Relaxed crystal structures

Ca3Cd (Pm-3m), relaxed in r2SCAN:
{"group": "Pm-3m", "cell": {"a": 5.14}, "sites": [["Ca", "3c", 0, 0.5, 0.5], ["Cd", "1a", 0, 0, 0]]}

HfCu3 (Pm-3m), relaxed in r2SCAN:
{"group": "Pm-3m", "cell": {"a": 3.862}, "sites": [["Hf", "1a", 0, 0, 0], ["Cu", "3c", 0, 0.5, 0.5]]}

TaCu3 (Pm-3m), relaxed in r2SCAN:
{"group": "Pm-3m", "cell": {"a": 3.775}, "sites": [["Ta", "1a", 0, 0, 0], ["Cu", "3c", 0, 0.5, 0.5]]}
